Relaxed structures: P-62m TaN(10-11) on Fm-3m Ir2P(110)

3 cells of TaN(10-11) on 4 of Ir2P(110), with [01-1-1] along [1-1-1]; the film is strained by +3.3% and +0.4% in the plane and −0.8% along its normal. The learned potential PET-MAD placed the film on the substrate, for up to three pairs of terminations. DFT then relaxed up to 6 Å on each side of the interface, with the rest of the substrate held and the rest of the film rigid, and the same atoms of each slab alone.

The interface (48 Ir, 45 N, 24 P and 45 Ta atoms), relaxed in r2SCAN+rVV10:
162
Lattice="7.822 5.531 0 -7.822 5.531 0 0 0 35.84" pbc="T T F"
Ir 0.003 1.362 6.522
P -1.952 2.77 6.505
P 1.959 2.77 6.505
Ir -3.907 4.173 6.523
Ir 0.004 4.173 6.523
Ir 3.915 4.173 6.523
Ir -3.908 6.893 6.522
Ir 0.003 6.893 6.522
Ir 3.914 6.893 6.522
P -1.952 8.301 6.505
P 1.959 8.301 6.505
Ir 0.004 9.704 6.523
P 0.004 0.002 8.407
Ir -1.952 1.385 8.441
Ir 1.959 1.385 8.441
Ir -5.864 4.148 8.443
Ir -1.953 4.148 8.443
Ir 1.958 4.148 8.443
P -3.907 5.533 8.407
P 0.004 5.533 8.407
P 3.915 5.533 8.407
Ir -1.952 6.916 8.441
Ir 1.959 6.915 8.441
Ir -1.953 9.679 8.443
Ir 0.002 1.382 10.377
P -1.953 2.767 10.393
P 1.957 2.767 10.393
Ir -3.909 4.149 10.377
Ir 0.002 4.149 10.377
Ir 3.913 4.149 10.377
Ir -3.909 6.913 10.377
Ir 0.002 6.913 10.377
Ir 3.913 6.913 10.377
P -1.953 8.298 10.393
P 1.957 8.298 10.393
Ir 0.002 9.68 10.377
Ir -1.925 4.15 12.325
Ir 1.98 4.162 12.33
P -3.902 5.538 12.31
P 0.016 5.544 12.322
P 3.915 5.525 12.318
P 7.809 5.521 12.309
Ir -5.845 6.915 12.33
Ir 5.863 6.899 12.316
Ir -1.938 6.912 12.389
Ir 1.943 6.918 12.353
Ir -1.962 9.667 12.372
Ir 1.921 9.684 12.353
Ir 0 1.387 14.238
P -1.944 2.74 14.236
Ir -3.891 4.1 14.204
P 1.943 2.755 14.262
Ir 0.055 4.136 14.273
Ir 3.876 4.079 14.342
Ir -3.938 6.889 14.346
Ir 3.923 6.893 14.278
P 1.975 8.294 14.31
Ir 0.053 6.929 14.387
P -1.958 8.247 14.377
Ir -0.038 9.646 14.359
P 0.062 0.084 16.11
P -3.761 5.47 16.091
P -0.112 5.482 16.138
P 3.881 5.508 16.122
Ir -1.92 1.398 16.239
Ir -1.925 4.12 16.202
Ir -5.781 4.386 16.169
Ir 1.833 1.642 16.34
Ir 5.775 4.183 16.446
Ir 1.842 4.313 16.537
Ir -1.954 6.944 16.456
Ir 2.191 7.124 16.452
N -4.669 7.153 17.991
N 0.805 7.14 18.06
N -1.907 1.598 18.208
Ta 4.299 3.289 18.353
Ta -0.88 3.352 18.438
Ta 1.725 8.873 18.468
Ta -3.496 5.564 18.705
Ta 6.861 5.454 18.775
Ta 1.752 5.527 18.858
N -6.789 5.433 18.996
N -1.469 5.408 18.985
N 3.747 5.436 18.981
Ta -0.93 7.424 19.144
Ta 1.642 1.946 19.247
Ta 4.262 7.482 19.265
N -4.494 3.959 19.7
N -1.928 9.405 19.74
N 0.703 3.942 19.785
N -1.943 3.085 20.326
N 3.245 3.067 20.311
N 0.647 8.611 20.334
Ta -0.917 4.949 20.881
Ta 4.281 4.919 20.862
Ta -6.157 4.951 20.869
Ta -3.554 7.083 21.237
N -1.505 7.054 21.245
N 1.085 1.527 21.282
Ta -0.958 1.55 21.285
Ta 1.662 7.098 21.288
N 3.716 7.078 21.279
Ta -3.539 3.662 21.632
Ta -0.937 9.161 21.63
Ta 1.676 3.648 21.651
N 5.881 5.54 22.201
N -4.538 5.556 22.189
N 0.675 5.557 22.213
N -1.953 4.689 22.746
N 3.265 4.687 22.747
N 0.653 10.216 22.745
Ta -6.139 6.582 23.271
Ta -0.931 6.588 23.267
Ta 4.291 6.583 23.267
N -4.133 3.162 23.67
Ta -0.945 3.164 23.671
N 1.082 3.162 23.67
Ta 4.27 3.164 23.671
N -1.525 8.693 23.67
Ta 1.662 8.695 23.671
Ta -3.53 5.276 24.077
Ta 1.685 5.276 24.077
Ta 6.9 5.276 24.077
N -1.942 1.648 24.614
N -4.549 7.179 24.614
N 0.665 7.179 24.614
N 0.668 0.785 25.15
N -1.94 6.316 25.15
N 3.275 6.316 25.15
Ta -3.546 2.67 25.705
Ta 1.668 2.67 25.705
Ta -0.939 8.201 25.705
Ta -6.144 4.82 26.102
N -4.103 4.791 26.087
Ta -0.929 4.82 26.102
N 1.111 4.791 26.087
Ta 4.285 4.82 26.102
N 6.326 4.791 26.087
Ta -0.928 1.37 26.498
Ta -3.536 6.901 26.498
Ta 1.679 6.901 26.498
N -1.941 3.261 27.006
N 3.273 3.261 27.006
N 0.666 8.792 27.006
N 0.71 2.374 27.619
N -1.898 7.905 27.619
N 3.317 7.905 27.619
Ta -3.57 4.438 28.106
Ta 1.644 4.438 28.106
Ta -0.963 9.969 28.106
Ta -6.154 6.262 28.476
Ta -0.939 6.262 28.476
Ta 4.276 6.262 28.476
N -4.168 6.507 28.564
N 1.046 6.507 28.564
N 6.261 6.507 28.564
Ta -0.964 3.114 28.756
Ta 4.251 3.114 28.756
Ta 1.643 8.645 28.756
N -1.92 4.748 29.352
N 3.294 4.748 29.352
N 0.687 10.279 29.352

The strained slab of P-62m TaN(10-11) alone (45 N and 45 Ta atoms), relaxed in r2SCAN+rVV10:
90
Lattice="7.822 5.531 0 -7.822 5.531 0 0 0 25.6" pbc="T T F"
N -1.859 1.525 7.157
N -4.467 7.056 7.157
N 0.748 7.056 7.157
Ta -0.903 3.175 7.701
Ta 4.312 3.175 7.701
Ta 1.704 8.706 7.701
N -6.701 5.354 7.963
N -1.486 5.354 7.963
N 3.728 5.354 7.963
Ta -3.489 5.545 8.019
Ta 1.725 5.545 8.019
Ta 6.94 5.545 8.019
Ta 1.695 1.898 8.343
Ta -0.913 7.429 8.343
Ta 4.302 7.429 8.343
N -4.474 3.928 8.901
N 0.74 3.928 8.901
N -1.867 9.459 8.901
N -1.891 3.033 9.47
N 3.323 3.033 9.47
N 0.716 8.564 9.47
Ta -6.091 4.925 9.974
Ta -0.877 4.925 9.974
Ta 4.338 4.925 9.974
Ta -0.867 1.504 10.401
N 1.175 1.511 10.39
Ta -3.475 7.035 10.401
N -1.432 7.042 10.39
Ta 1.74 7.035 10.401
N 3.783 7.042 10.39
Ta -3.483 3.618 10.776
Ta 1.731 3.618 10.776
Ta -0.876 9.149 10.776
N -4.495 5.509 11.334
N 0.72 5.509 11.334
N 5.935 5.509 11.334
N -1.893 4.656 11.865
N 3.322 4.656 11.865
N 0.715 10.187 11.865
Ta -6.082 6.551 12.396
Ta -0.868 6.551 12.396
Ta 4.347 6.551 12.396
N -4.074 3.136 12.799
Ta -0.886 3.138 12.8
N 1.141 3.136 12.799
Ta 4.328 3.138 12.8
N -1.467 8.667 12.799
Ta 1.721 8.669 12.8
Ta -3.471 5.25 13.206
Ta 1.744 5.25 13.206
Ta 6.958 5.25 13.206
N -1.883 1.622 13.743
N -4.49 7.153 13.743
N 0.724 7.153 13.743
N 0.726 0.759 14.279
N -1.881 6.29 14.279
N 3.334 6.29 14.279
Ta -3.488 2.644 14.835
Ta 1.727 2.644 14.835
Ta -0.88 8.175 14.835
Ta -6.085 4.794 15.231
N -4.044 4.765 15.216
Ta -0.871 4.794 15.231
N 1.17 4.765 15.216
Ta 4.344 4.794 15.231
N 6.385 4.765 15.216
Ta -0.87 1.344 15.628
Ta -3.477 6.875 15.628
Ta 1.738 6.875 15.628
N -1.882 3.235 16.135
N 3.332 3.235 16.135
N 0.725 8.765 16.135
N 0.768 2.348 16.748
N -1.839 7.878 16.748
N 3.376 7.878 16.748
Ta -3.512 4.411 17.235
Ta 1.703 4.411 17.235
Ta -0.904 9.942 17.235
Ta -6.095 6.235 17.606
Ta -0.88 6.235 17.606
Ta 4.334 6.235 17.606
N -4.109 6.481 17.694
N 1.105 6.481 17.694
N 6.32 6.481 17.694
Ta -0.905 3.088 17.886
Ta 4.31 3.088 17.886
Ta 1.702 8.619 17.886
N -1.862 4.722 18.482
N 3.353 4.722 18.482
N 0.746 10.253 18.482
